Relaxed structures: β-In0.25Ga1.75O3/β-Al0.5In0.5GaO3 on β-Al0.5In0.5GaO3(001)

Each layer is strained to the substrate's lattice, and an alloy is one ordered cell. In a superlattice, the layers' middles were held while the interfaces relaxed.

A superlattice of the two layers (Al5Ga28In7O60), relaxed in r2SCAN:
100
Lattice="12.506 0 0 0 3.1 0 5.8266 0 28.5869" pbc="T T T"
O 8.158 1.55 0.511
O 1.789 0 0.66
Ga 4.759 1.55 1.077
Ga 11.187 0 1.255
O 5.695 0 1.461
O 12.164 1.55 1.471
Al 1.48 1.55 1.756
In 7.838 0 1.859
O 3.35 1.55 2.304
O 9.904 0 2.621
O 1.277 0 3.127
O 7.847 1.55 3.408
In 3.35 0 3.842
Al 9.719 1.55 4.026
O 5.46 0 4.271
O 11.555 1.55 4.267
Ga 12.532 0 4.539
Ga 6.413 1.55 4.596
O 9.447 0 5.127
O 2.921 1.55 5.168
O 6.952 1.55 6.315
O 12.933 0 6.355
Ga 9.848 0 6.944
Ga 3.46 1.55 6.887
O 4.419 0 7.215
O 10.819 1.55 7.198
Al 12.642 1.55 7.455
In 6.548 0 7.64
O 2.019 1.55 8.054
O 8.608 0 8.371
O 12.455 0 8.852
O 6.538 1.55 9.169
In 2.009 0 9.584
Al 8.421 1.55 9.768
O 4.138 0 10.008
O 10.244 1.55 10.025
Ga 11.226 0 10.294
Ga 5.093 1.55 10.337
O 8.15 0 10.876
O 14.074 1.55 10.911
O 5.654 1.55 12.044
O 11.644 0 12.12
Ga 8.562 0 12.686
Ga 14.591 1.55 12.653
O 3.071 0 12.893
O 9.539 1.55 12.985
Al 11.385 1.55 13.237
In 5.18 0 13.35
O 13.216 1.55 13.908
O 7.268 0 14.075
O 11.245 0 14.643
O 5.06 1.55 14.858
Ga 13.117 0 15.331
Ga 7.081 1.55 15.491
O 15.08 0 15.635
O 8.999 1.55 15.791
Ga 9.97 0 16.03
Ga 3.552 1.55 15.963
O 12.827 1.55 16.495
O 6.767 0 16.637
O 4.18 1.55 17.66
O 10.43 0 17.828
Ga 13.255 1.55 18.29
Ga 7.212 0 18.426
O 14.226 0 18.581
O 8.18 1.55 18.694
In 16.333 0 19.002
Ga 10.086 1.55 18.996
O 11.971 1.55 19.657
O 5.897 0 19.771
O 9.933 0 20.413
O 16.236 1.55 20.53
Ga 11.835 0 21.061
Ga 5.706 1.55 21.193
O 13.781 0 21.358
O 7.637 1.55 21.478
Ga 8.607 0 21.744
Ga 14.752 1.55 21.663
O 11.513 1.55 22.206
O 5.409 0 22.336
O 15.369 1.55 23.364
O 9.074 0 23.53
Ga 11.906 1.55 23.999
Ga 5.853 0 24.127
O 12.867 0 24.287
O 6.825 1.55 24.383
In 14.98 0 24.7
Ga 8.724 1.55 24.689
O 10.615 1.55 25.35
O 17.043 0 25.465
O 8.577 0 26.117
O 14.876 1.55 26.236
Ga 10.484 0 26.736
Ga 16.851 1.55 26.9
O 12.427 0 27.077
O 6.274 1.55 27.149
Ga 7.235 0 27.445
Ga 13.402 1.55 27.379
O 10.176 1.55 27.891
O 16.549 0 28.045
